Relaxed structures from a DFT study of AlCl3 adsorbed on α-cristobalite SiO2(101) with 4.9 NH2 per nm²

They can include metastable forms and reference structures, such as a clean host or a free molecule. Learned potentials proposed many of the starting structures, and made any amorphous part.

A slab (H24N8O56Si32), relaxed in r2SCAN+rVV10 with the first 40 atoms held:
120
Lattice="12.8567 0 0 -2.0524 12.6918 0 0 0 26" pbc="T T F"
H 7.08 2.814 5
H 3.353 5.987 5
H -0.375 9.16 5
H 8.755 12.333 5
H 1.73 0.184 5.474
H 10.859 3.357 5.474
H 7.132 6.53 5.474
H 3.405 9.703 5.474
O 5.86 1.102 6.332
O 2.133 4.275 6.332
O 11.262 7.448 6.332
O 7.535 10.621 6.332
Si 6.589 2.542 6.355
Si 2.862 5.715 6.355
Si -0.866 8.888 6.355
Si 8.264 12.061 6.355
Si 2.254 0.294 6.843
O 9.267 0.518 6.773
Si 11.383 3.467 6.843
O 5.539 3.691 6.773
Si 7.656 6.64 6.843
O 1.812 6.864 6.773
Si 3.929 9.813 6.843
O 10.941 10.037 6.773
O 0 2.816 6.898
O 9.129 5.989 6.898
O 5.402 9.162 6.898
O 1.675 12.335 6.898
Si 5.232 0.017 7.345
O 2.383 1.84 7.29
Si 1.505 3.19 7.345
O 11.512 5.013 7.29
Si 10.634 6.363 7.345
O 7.785 8.186 7.29
Si 6.907 9.536 7.345
O 4.058 11.358 7.29
O 7.806 2.577 7.414
O 4.078 5.75 7.414
O 0.351 8.923 7.414
O 9.48 12.096 7.414
Si 9.103 1.719 7.852
O 10.408 2.672 7.865
Si 5.376 4.892 7.851
O 6.681 5.846 7.865
Si 1.649 8.065 7.851
O 2.954 9.018 7.865
Si 10.778 11.238 7.851
O -0.774 12.191 7.865
O 5.266 0.653 8.824
O 1.539 3.826 8.824
O 10.668 6.999 8.825
O 6.941 10.173 8.824
O 8.899 1.155 9.353
O 5.172 4.328 9.353
O 1.444 7.501 9.353
O 10.574 10.674 9.353
Si 4.662 0.424 10.297
O 0.156 2.179 10.329
Si 0.935 3.597 10.297
O 9.285 5.353 10.33
Si 10.064 6.77 10.297
O 5.559 8.525 10.329
Si 6.337 9.943 10.297
O 1.831 11.698 10.329
O 3.64 1.626 10.639
O -0.087 4.799 10.639
O 9.042 7.972 10.639
O 5.315 11.145 10.639
Si 9.463 1.327 10.86
Si 5.735 4.5 10.86
Si 2.008 7.673 10.86
Si -1.719 10.846 10.86
O 10.936 0.684 10.985
O 7.208 3.856 10.984
O 3.482 7.03 10.984
O -0.246 10.203 10.984
O 9.571 2.88 11.301
O 5.844 6.052 11.301
O 2.116 9.225 11.301
O -1.61 12.399 11.301
O 5.859 0.447 11.382
Si 12.457 1.088 11.389
O 2.132 3.62 11.382
Si 8.729 4.261 11.389
O 11.261 6.793 11.382
Si 5.002 7.434 11.388
O 7.534 9.966 11.382
Si 1.274 10.607 11.388
Si 3.438 2.752 11.794
Si -0.289 5.924 11.794
Si 8.84 9.098 11.794
Si 5.113 12.27 11.794
O 8.47 0.539 11.871
O 4.743 3.711 11.871
O 1.016 6.884 11.871
O 10.145 10.057 11.871
N -0.185 1.747 12.95
N 8.943 4.92 12.95
N 5.217 8.093 12.95
N 1.489 11.267 12.949
H -0.371 2.74 13.073
H 8.756 5.912 13.074
H 5.029 9.085 13.073
H 1.301 12.259 13.072
N 3.185 2.007 13.308
N -0.541 5.18 13.308
N 8.588 8.354 13.308
N 4.86 11.527 13.309
H 2.211 1.909 13.572
H 11.342 5.083 13.574
H 7.614 8.256 13.574
H 3.885 11.43 13.573
H 12.306 1.229 13.735
H 8.577 4.401 13.736
H 4.851 7.574 13.735
H 1.123 10.748 13.735
H 3.753 2.292 14.09
H 0.03 5.463 14.089
H 9.157 8.639 14.09
H 5.428 11.812 14.09

A slab (AlCl3H24N8O56Si32), relaxed in r2SCAN+rVV10 with the first 40 atoms held:
124
Lattice="12.8567 0 0 -2.0524 12.6918 0 0 0 30" pbc="T T F"
H 7.08 2.814 5
H 3.353 5.987 5
H -0.375 9.16 5
H 8.755 12.333 5
H 1.73 0.184 5.474
H 10.859 3.357 5.474
H 7.132 6.53 5.474
H 3.405 9.703 5.474
O 5.86 1.102 6.332
O 2.133 4.275 6.332
O 11.262 7.448 6.332
O 7.535 10.621 6.332
Si 6.589 2.542 6.355
Si 2.862 5.715 6.355
Si -0.866 8.888 6.355
Si 8.264 12.061 6.355
Si 2.254 0.294 6.843
O 9.267 0.518 6.773
Si 11.383 3.467 6.843
O 5.539 3.691 6.773
Si 7.656 6.64 6.843
O 1.812 6.864 6.773
Si 3.929 9.813 6.843
O 10.941 10.037 6.773
O 0 2.816 6.898
O 9.129 5.989 6.898
O 5.402 9.162 6.898
O 1.675 12.335 6.898
Si 5.232 0.017 7.345
O 2.383 1.84 7.29
Si 1.505 3.19 7.345
O 11.512 5.013 7.29
Si 10.634 6.363 7.345
O 7.785 8.186 7.29
Si 6.907 9.536 7.345
O 4.058 11.358 7.29
O 7.806 2.577 7.414
O 4.078 5.75 7.414
O 0.351 8.923 7.414
O 9.48 12.096 7.414
Si 5.378 4.894 7.849
Si 1.649 8.066 7.848
Si 10.776 11.238 7.849
Si 9.106 1.719 7.853
O 10.409 2.675 7.865
O 6.681 5.848 7.863
O 2.953 9.019 7.866
O -0.773 12.189 7.865
O 5.224 0.631 8.843
O 1.567 3.829 8.823
O 10.662 7.004 8.821
O 6.944 10.157 8.833
O 5.193 4.321 9.345
O 1.437 7.49 9.342
O 10.545 10.668 9.34
O 8.926 1.155 9.358
Si 4.653 0.388 10.333
O 0.23 2.087 10.251
Si 0.941 3.536 10.272
O 9.238 5.369 10.309
Si 10.022 6.782 10.277
O 5.52 8.549 10.348
Si 6.334 9.945 10.309
O 1.833 11.658 10.382
O -0.147 4.697 10.59
O 9.03 7.993 10.627
O 5.341 11.175 10.633
O 3.633 1.575 10.744
Si -1.725 10.822 10.84
Si 9.464 1.347 10.873
Si 5.726 4.524 10.86
Si 2.006 7.629 10.851
O -0.259 10.158 10.91
O 10.943 0.722 11.05
O 7.192 3.868 11.041
O 3.477 6.993 10.963
O 9.57 2.906 11.287
O 5.859 6.079 11.274
O 2.094 9.169 11.331
O -1.587 12.376 11.273
O 5.86 0.433 11.406
Si 12.486 1.071 11.368
O 2.091 3.611 11.402
Si 8.72 4.28 11.393
O 11.24 6.775 11.353
Si 4.983 7.438 11.398
O 7.517 9.952 11.411
Si 1.24 10.543 11.402
Si -0.323 5.88 11.67
Si 3.416 2.768 11.823
O 4.693 3.763 11.838
O 0.994 6.785 11.806
Si 8.834 9.096 11.814
Si 5.127 12.274 11.811
O 8.47 0.564 11.88
O 10.14 10.055 11.86
N -0.213 1.845 12.895
N 9.028 4.951 12.939
N 5.157 8.072 12.966
N 1.365 11.146 12.996
H -0.428 4.077 13.147
H 8.776 5.929 13.08
H 4.98 9.064 13.096
N -0.683 5.076 13.214
H 0.864 12.008 13.181
H 0.742 1.842 13.253
H 11.137 5.061 13.284
N 8.62 8.335 13.315
N 4.88 11.53 13.318
N 3.092 2.095 13.362
H 12.028 1.512 13.626
H 3.923 11.442 13.635
H 3.811 1.482 13.729
H 4.769 7.548 13.738
H 7.674 8.263 13.666
H 1.151 10.481 13.73
H 8.75 4.416 13.751
H 9.299 8.463 14.05
H 2.866 2.781 14.076
H 5.518 11.688 14.081
Cl 2.133 5.333 14.779
Cl -0.393 7.888 14.761
Al 0.051 5.804 14.853
Cl 11.862 4.762 16.374

A slab (AlCl3H24N8O56Si32), relaxed in r2SCAN+rVV10 with the first 40 atoms held:
124
Lattice="12.8567 0 0 -2.0524 12.6918 0 0 0 30" pbc="T T F"
H 7.08 2.814 5
H 3.353 5.987 5
H -0.375 9.16 5
H 8.755 12.333 5
H 1.73 0.184 5.474
H 10.859 3.357 5.474
H 7.132 6.53 5.474
H 3.405 9.703 5.474
O 5.86 1.102 6.332
O 2.133 4.275 6.332
O 11.262 7.448 6.332
O 7.535 10.621 6.332
Si 6.589 2.542 6.355
Si 2.862 5.715 6.355
Si -0.866 8.888 6.355
Si 8.264 12.061 6.355
Si 2.254 0.294 6.843
O 9.267 0.518 6.773
Si 11.383 3.467 6.843
O 5.539 3.691 6.773
Si 7.656 6.64 6.843
O 1.812 6.864 6.773
Si 3.929 9.813 6.843
O 10.941 10.037 6.773
O 0 2.816 6.898
O 9.129 5.989 6.898
O 5.402 9.162 6.898
O 1.675 12.335 6.898
Si 5.232 0.017 7.345
O 2.383 1.84 7.29
Si 1.505 3.19 7.345
O 11.512 5.013 7.29
Si 10.634 6.363 7.345
O 7.785 8.186 7.29
Si 6.907 9.536 7.345
O 4.058 11.358 7.29
O 7.806 2.577 7.414
O 4.078 5.75 7.414
O 0.351 8.923 7.414
O 9.48 12.096 7.414
Si 9.104 1.72 7.848
Si 5.374 4.892 7.849
Si 10.78 11.24 7.849
O 10.408 2.673 7.866
O 6.681 5.843 7.865
Si 1.651 8.065 7.853
O 2.954 9.021 7.865
O -0.773 12.194 7.863
O 5.26 0.657 8.821
O 1.542 3.81 8.833
O 10.626 6.977 8.843
O 6.969 10.175 8.823
O 8.892 1.143 9.342
O 5.143 4.322 9.34
O 10.595 10.667 9.345
O 1.471 7.501 9.358
Si 4.62 0.436 10.277
O 0.118 2.203 10.348
Si 0.931 3.599 10.309
Si 10.055 6.734 10.334
O 5.633 8.432 10.251
Si 6.343 9.882 10.272
O 1.784 11.714 10.308
O 9.287 5.312 10.383
O 3.628 1.647 10.627
O -0.061 4.829 10.633
O 5.255 11.042 10.591
O 9.035 7.921 10.745
Si 5.729 4.475 10.84
Si 9.46 1.283 10.851
O 7.196 3.811 10.911
Si 2.01 7.693 10.873
Si -1.728 10.869 10.86
O 10.932 0.646 10.962
O 3.488 7.068 11.049
O -0.263 10.214 11.04
O 9.549 2.823 11.33
O 5.867 6.029 11.273
O 2.116 9.252 11.288
O -1.596 12.425 11.273
O 5.837 0.429 11.354
Si 12.437 1.091 11.398
O 2.115 3.606 11.411
Si 8.694 4.197 11.402
O 11.262 6.779 11.405
Si 5.032 7.416 11.368
O 7.494 9.958 11.402
Si 1.265 10.625 11.393
Si 5.08 12.226 11.67
O 8.449 0.439 11.806
Si 3.432 2.75 11.814
Si -0.275 5.929 11.811
Si 8.818 9.114 11.823
O 10.095 10.109 11.838
O 4.738 3.709 11.86
O 1.016 6.909 11.88
N 5.19 8.19 12.895
N 1.573 11.297 12.939
N -0.246 1.726 12.966
N 8.82 4.798 12.997
H -0.422 2.718 13.096
H 4.976 10.423 13.149
H 1.321 12.274 13.08
H 8.319 5.66 13.182
N 4.72 11.422 13.215
N 3.218 1.988 13.314
N -0.522 5.184 13.318
H 6.144 8.187 13.254
H 3.683 11.406 13.285
N 8.494 8.442 13.363
H 11.377 5.096 13.634
H 4.574 7.856 13.626
H 12.223 1.201 13.738
H 2.272 1.916 13.666
H 8.606 4.132 13.73
H 9.212 7.829 13.73
H 1.294 10.762 13.751
H 3.897 2.116 14.049
H 0.115 5.343 14.081
H 8.268 9.128 14.076
Cl 7.06 1.545 14.757
Cl 7.536 11.684 14.78
Al 5.453 12.153 14.853
Cl 4.408 11.115 16.375

A slab (AlCl3H24N8O56Si32), relaxed in r2SCAN+rVV10 with the first 40 atoms held:
124
Lattice="12.8567 0 0 -2.0524 12.6918 0 0 0 30" pbc="T T F"
H 7.08 2.814 5
H 3.353 5.987 5
H -0.375 9.16 5
H 8.755 12.333 5
H 1.73 0.184 5.474
H 10.859 3.357 5.474
H 7.132 6.53 5.474
H 3.405 9.703 5.474
O 5.86 1.102 6.332
O 2.133 4.275 6.332
O 11.262 7.448 6.332
O 7.535 10.621 6.332
Si 6.589 2.542 6.355
Si 2.862 5.715 6.355
Si -0.866 8.888 6.355
Si 8.264 12.061 6.355
Si 2.254 0.294 6.843
O 9.267 0.518 6.773
Si 11.383 3.467 6.843
O 5.539 3.691 6.773
Si 7.656 6.64 6.843
O 1.812 6.864 6.773
Si 3.929 9.813 6.843
O 10.941 10.037 6.773
O 0 2.816 6.898
O 9.129 5.989 6.898
O 5.402 9.162 6.898
O 1.675 12.335 6.898
Si 5.232 0.017 7.345
O 2.383 1.84 7.29
Si 1.505 3.19 7.345
O 11.512 5.013 7.29
Si 10.634 6.363 7.345
O 7.785 8.186 7.29
Si 6.907 9.536 7.345
O 4.058 11.358 7.29
O 7.806 2.577 7.414
O 4.078 5.75 7.414
O 0.351 8.923 7.414
O 9.48 12.096 7.414
Si 9.101 1.717 7.849
Si 1.653 8.069 7.847
O 10.409 2.668 7.865
Si 5.378 4.894 7.852
O 6.681 5.848 7.865
O 2.956 9.022 7.864
Si 10.775 11.237 7.855
O -0.775 12.189 7.865
O 5.25 0.636 8.832
O 1.506 3.795 8.845
O 10.685 6.998 8.827
O 6.963 10.188 8.812
O 8.857 1.139 9.334
O 1.489 7.495 9.347
O 5.18 4.363 9.366
O 10.557 10.664 9.352
O 9.35 5.246 10.239
Si 4.625 0.433 10.304
Si 0.914 3.552 10.325
Si 10.045 6.704 10.275
O 5.522 8.539 10.254
Si 6.302 9.966 10.253
O 1.722 11.747 10.339
O 0.139 2.133 10.373
O 3.659 1.684 10.631
O 8.959 7.866 10.594
O 5.294 11.169 10.573
O -0.102 4.754 10.701
Si 9.426 1.291 10.84
O 10.896 0.633 10.914
Si 5.725 4.539 10.88
Si 1.982 7.722 10.87
Si 11.083 10.795 10.879
O 7.194 3.903 11.033
O -0.296 10.167 11.014
O 3.461 7.096 11.107
O 9.569 2.845 11.264
O 5.848 6.107 11.308
O 2.097 9.278 11.278
O 5.81 0.414 11.399
Si 12.392 1.03 11.402
O 2.103 3.606 11.418
Si 8.742 4.236 11.364
O 11.204 6.772 11.407
Si 5.008 7.477 11.351
O 7.47 9.916 11.369
Si 1.214 10.637 11.408
O -1.676 12.338 11.356
Si 8.759 9.013 11.723
O 8.429 0.517 11.848
Si 3.438 2.773 11.818
Si -0.321 5.928 11.796
O 0.946 6.942 11.828
O 10.067 9.954 11.836
Si 5.074 12.244 11.789
O 4.714 3.775 11.879
N 8.885 5 12.878
N 5.228 8.257 12.932
H 4.939 9.254 12.867
N 12.515 1.665 12.983
H 8.482 7.117 13.035
N 1.433 11.281 12.96
H 12.022 2.537 13.146
H 1.262 12.269 13.118
N 8.386 8.13 13.196
N 4.819 11.413 13.239
N 3.211 2.023 13.324
H 9.805 4.973 13.306
N -0.595 5.205 13.324
H 0.156 4.605 13.646
H 8.174 4.864 13.586
H 4.535 7.88 13.587
H 3.875 11.383 13.603
H 12.296 1.025 13.737
H 2.258 1.947 13.655
H 1.201 10.738 13.778
H 9.05 8.354 13.935
H 5.51 11.401 13.979
H 3.857 2.192 14.078
H -0.826 5.838 14.079
Al 6.642 8.474 14.425
Cl 7.65 10.401 14.798
Cl 7.066 6.53 15.309
Cl 4.882 8.963 15.725

A slab (H24N8O56Si32), relaxed in r2SCAN+rVV10 with the first 40 atoms held:
120
Lattice="12.8567 0 0 -2.0524 12.6918 0 0 0 26" pbc="T T F"
H 7.08 2.814 5
H 3.353 5.987 5
H -0.375 9.16 5
H 8.755 12.333 5
H 1.73 0.184 5.474
H 10.859 3.357 5.474
H 7.132 6.53 5.474
H 3.405 9.703 5.474
O 5.86 1.102 6.332
O 2.133 4.275 6.332
O 11.262 7.448 6.332
O 7.535 10.621 6.332
Si 6.589 2.542 6.355
Si 2.862 5.715 6.355
Si -0.866 8.888 6.355
Si 8.264 12.061 6.355
Si 2.254 0.294 6.843
O 9.267 0.518 6.773
Si 11.383 3.467 6.843
O 5.539 3.691 6.773
Si 7.656 6.64 6.843
O 1.812 6.864 6.773
Si 3.929 9.813 6.843
O 10.941 10.037 6.773
O 0 2.816 6.898
O 9.129 5.989 6.898
O 5.402 9.162 6.898
O 1.675 12.335 6.898
Si 5.232 0.017 7.345
O 2.383 1.84 7.29
Si 1.505 3.19 7.345
O 11.512 5.013 7.29
Si 10.634 6.363 7.345
O 7.785 8.186 7.29
Si 6.907 9.536 7.345
O 4.058 11.358 7.29
O 7.806 2.577 7.414
O 4.078 5.75 7.414
O 0.351 8.923 7.414
O 9.48 12.096 7.414
Si 5.376 4.895 7.844
Si 10.775 11.236 7.845
Si 9.106 1.719 7.854
O 10.409 2.674 7.865
O 6.681 5.846 7.865
Si 1.649 8.065 7.851
O 2.953 9.02 7.864
O -0.774 12.188 7.866
O 5.254 0.643 8.835
O 1.55 3.811 8.835
O 10.67 7 8.823
O 6.944 10.173 8.825
O 5.164 4.324 9.337
O 1.448 7.497 9.348
O 10.542 10.638 9.325
O 8.929 1.155 9.361
Si 4.661 0.393 10.309
O 0.2 2.146 10.33
Si 0.934 3.587 10.309
O 9.281 5.371 10.336
Si 10.068 6.785 10.299
O 5.543 8.542 10.328
Si 6.341 9.948 10.298
O 1.827 11.67 10.331
O -0.08 4.79 10.643
O 9.048 7.992 10.629
O 5.33 11.16 10.638
O 3.642 1.584 10.701
Si 5.738 4.516 10.836
Si -1.717 10.819 10.814
Si 9.467 1.348 10.877
Si 2.007 7.646 10.858
O -0.251 10.151 10.901
O 7.202 3.856 10.956
O 3.486 7.011 10.973
O 10.939 0.71 11.061
O -1.568 12.382 11.193
O 9.561 2.901 11.307
O 5.864 6.068 11.268
O 2.127 9.202 11.308
O 5.848 0.424 11.405
Si 12.484 1.059 11.386
O 2.122 3.619 11.42
Si 8.713 4.279 11.387
O 11.265 6.821 11.381
Si 5.001 7.435 11.377
O 7.531 9.966 11.391
Si 1.25 10.559 11.359
Si 3.441 2.761 11.792
O 4.725 3.747 11.838
Si -0.311 5.917 11.804
Si 8.847 9.107 11.794
Si 5.122 12.271 11.803
O 8.463 0.558 11.877
O 1.013 6.86 11.857
O 10.151 10.072 11.859
N 8.881 4.944 12.947
N 5.208 8.082 12.944
N 1.373 11.205 12.944
N -0.21 1.68 12.968
H 8.697 5.936 13.066
H 5.01 9.071 13.072
H 0.867 12.073 13.091
H 0.739 1.687 13.329
N 3.167 2.027 13.324
N -0.646 5.26 13.332
N 8.597 8.37 13.306
N 4.873 11.532 13.319
H 11.216 5.083 13.455
H 3.922 1.422 13.628
H -0.147 4.412 13.57
H 7.635 8.296 13.613
H 3.91 11.452 13.621
H 12.013 1.325 13.67
H 8.533 4.425 13.739
H 4.845 7.556 13.725
H 1.14 10.566 13.692
H 2.966 2.671 14.079
H 9.234 8.538 14.067
H 5.494 11.733 14.085
